Relaxed structures from a DFT study of Ge on Si's site next to interstitial O in Si (Fd-3m)

They can include metastable forms, forms that only their symmetry keeps from distorting, and reference structures, such as a clean host or a free molecule. Many lattices were held, and may come from another functional. Learned potentials proposed many of the starting structures, and made any amorphous part.

A supercell with the defect (1 Ge, 1 O and 215 Si atoms), relaxed in r2SCAN:
217
Lattice="16.3327 0 0 0 0 16.3327 0 -16.3327 0" pbc="T T T"
Si 0.68 -15.65 0.682
Si 6.12 -15.653 0.68
Si 11.556 -15.647 0.696
Si 3.403 -12.934 0.679
Si 8.843 -12.929 0.683
Si 14.286 -12.917 0.696
Si 0.684 -10.194 0.693
Si 6.125 -10.21 0.679
Si 11.568 -10.204 0.684
Si 3.407 -7.491 0.671
Si 8.849 -7.486 0.679
Si 14.292 -7.48 0.682
Si 0.681 -4.764 0.677
Si 6.131 -4.768 0.67
Si 11.574 -4.763 0.679
Si 3.403 -2.042 0.676
Si 8.84 -2.043 0.684
Si 14.29 -2.04 0.682
Si 4.763 -14.291 2.042
Si 15.652 -14.287 2.042
Si 2.042 -11.573 2.039
Si 7.485 -11.569 2.043
Si 4.765 -8.85 2.037
Si 10.209 -8.844 2.043
Si 15.651 -8.848 2.039
Si 2.046 -6.134 2.026
Si 7.49 -6.126 2.037
Si 12.933 -6.121 2.043
Si 4.776 -3.405 2.024
Si 10.212 -3.401 2.036
Si 15.654 -3.403 2.038
Si 2.043 -0.681 2.039
Si 7.493 -0.677 2.031
Si 12.929 -0.679 2.043
Si 10.201 -14.285 2.052
Si 12.925 -11.561 2.052
Si 3.404 -15.655 3.402
Si 8.843 -15.653 3.407
Si 14.292 -15.65 3.4
Si 0.682 -12.932 3.404
Si 6.125 -12.934 3.403
Si 11.568 -12.929 3.409
Si 3.408 -10.219 3.396
Si 8.849 -10.21 3.403
Si 14.292 -10.205 3.408
Si 0.689 -7.506 3.382
Si 6.132 -7.493 3.395
Si 11.574 -7.486 3.403
Si 3.421 -4.779 3.375
Si 8.859 -4.769 3.395
Si 14.295 -4.762 3.405
Si 0.685 -2.046 3.398
Si 6.152 -2.05 3.375
Si 11.567 -2.042 3.401
Si 15.659 -6.159 4.729
Si 2.066 -3.42 4.728
Si 7.503 -3.407 4.75
Si 4.809 -0.683 4.72
Si 2.038 -14.296 4.769
Si 7.485 -14.291 4.768
Si 12.932 -14.292 4.766
Si 4.765 -11.576 4.763
Si 10.209 -11.568 4.767
Si 15.653 -11.572 4.766
Si 2.047 -8.862 4.752
Si 7.49 -8.85 4.762
Si 12.933 -8.844 4.768
Si 4.774 -6.134 4.753
Si 10.216 -6.125 4.762
Si 12.93 -3.396 4.765
Si 10.209 -0.679 4.764
Si 15.657 -0.679 4.754
Si 0.73 -4.84 6.049
Si 3.484 -2.076 6.045
Si 0.685 -15.673 6.131
Si 6.123 -15.654 6.127
Si 11.57 -15.653 6.128
Si 3.401 -12.934 6.127
Si 8.848 -12.932 6.126
Si 14.3 -12.941 6.131
Si 0.682 -10.211 6.124
Si 6.132 -10.22 6.12
Si 11.574 -10.21 6.126
Si 3.422 -7.515 6.107
Si 8.859 -7.494 6.119
Si 14.294 -7.483 6.128
Si 6.153 -4.781 6.106
Si 11.572 -4.761 6.127
Si 8.849 -2.042 6.123
Si 14.287 -2.019 6.112
Ge 15.679 -3.475 7.411
Si 2.153 -0.71 7.373
Si 4.754 -14.297 7.494
Si 10.208 -14.29 7.488
Si 15.654 -14.303 7.504
Si 2.04 -11.571 7.487
Si 7.488 -11.575 7.487
Si 12.933 -11.572 7.488
Si 4.777 -8.865 7.481
Si 10.212 -8.852 7.487
Si 15.654 -8.849 7.484
Si 2.068 -6.163 7.465
Si 7.503 -6.137 7.48
Si 12.93 -6.121 7.493
Si 4.801 -3.423 7.464
Si 10.209 -3.401 7.486
Si 7.488 -0.681 7.484
Si 12.929 -0.673 7.499
Si 0.97 -2.264 8.634
Si 3.389 -15.673 8.845
Si 8.845 -15.651 8.848
Si 6.121 -12.933 8.847
Si 3.404 -10.212 8.846
Si 8.846 -10.21 8.845
Si 14.29 -10.207 8.848
Si 0.685 -7.49 8.842
Si 6.158 -7.52 8.838
Si 11.568 -7.487 8.847
Si 3.498 -4.859 8.808
Si 8.849 -4.766 8.846
Si 6.129 -2.047 8.842
Si 14.208 -15.574 8.872
Si 0.675 -12.928 8.852
Si 11.539 -12.899 8.852
Si 14.286 -4.772 8.87
Si 11.564 -2.038 8.85
O 0.174 -1.324 9.672
Si 2.012 -14.304 10.213
Si 7.483 -14.29 10.208
Si 12.873 -14.232 10.238
Si 4.76 -11.573 10.209
Si 10.191 -11.552 10.216
Si 15.648 -11.564 10.213
Si 7.5 -8.862 10.21
Si 2.044 -8.848 10.207
Si 12.929 -8.845 10.209
Si 4.818 -6.177 10.206
Si 10.209 -6.123 10.209
Si 15.656 -6.132 10.208
Si 2.171 -3.53 10.168
Si 7.488 -3.404 10.206
Si 12.929 -3.383 10.218
Si 4.765 -0.686 10.202
Si 10.204 -0.676 10.212
Si 15.424 -0.431 10.467
Si 0.685 -4.751 11.542
Si 3.388 -2.045 11.544
Si 6.121 -15.654 11.567
Si 11.54 -15.635 11.587
Si 3.393 -12.941 11.562
Si 8.833 -12.921 11.572
Si 14.272 -12.896 11.59
Si 0.68 -10.206 11.571
Si 6.12 -10.208 11.569
Si 11.557 -10.193 11.574
Si 3.403 -7.486 11.567
Si 8.844 -7.482 11.569
Si 14.292 -7.487 11.571
Si 6.124 -4.763 11.568
Si 11.57 -4.76 11.569
Si 8.844 -2.041 11.57
Si 0.63 -15.522 11.695
Si 14.189 -2.007 11.663
Si 4.758 -14.294 12.927
Si 10.185 -14.276 12.943
Si 2.04 -11.569 12.93
Si 7.478 -11.565 12.933
Si 12.913 -11.542 12.945
Si 4.762 -8.845 12.93
Si 10.202 -8.836 12.935
Si 15.652 -8.845 12.933
Si 2.035 -6.114 12.92
Si 7.484 -6.12 12.93
Si 12.933 -6.12 12.928
Si 4.753 -3.393 12.922
Si 10.206 -3.399 12.932
Si 15.652 -3.377 12.912
Si 2.011 -0.674 12.912
Si 7.482 -0.679 12.93
Si 15.614 -14.192 13.028
Si 12.858 -0.648 13.004
Si 3.392 -15.661 14.278
Si 8.833 -15.649 14.299
Si 14.27 -15.631 14.326
Si 0.68 -12.876 14.346
Si 6.118 -12.931 14.29
Si 11.56 -12.921 14.299
Si 3.403 -10.209 14.288
Si 8.843 -10.205 14.292
Si 14.287 -10.193 14.303
Si 0.682 -7.482 14.288
Si 6.125 -7.485 14.288
Si 11.569 -7.479 14.292
Si 3.4 -4.761 14.286
Si 8.847 -4.763 14.29
Si 14.3 -4.755 14.278
Si 0.675 -2.036 14.292
Si 6.121 -2.042 14.288
Si 11.53 -2.038 14.332
Si 2.042 -8.847 15.647
Si 4.764 -6.124 15.645
Si 15.652 -6.121 15.647
Si 2.04 -3.4 15.648
Si 7.486 -3.401 15.646
Si 12.933 -3.4 15.649
Si 4.76 -0.679 15.646
Si 2.041 -14.292 15.651
Si 7.478 -14.287 15.655
Si 12.912 -14.274 15.679
Si 4.762 -11.569 15.651
Si 10.203 -11.563 15.657
Si 15.644 -11.535 15.685
Si 7.485 -8.845 15.652
Si 12.926 -8.836 15.658
Si 10.209 -6.121 15.652
Si 10.184 -0.672 15.675
Si 15.648 -0.675 15.655
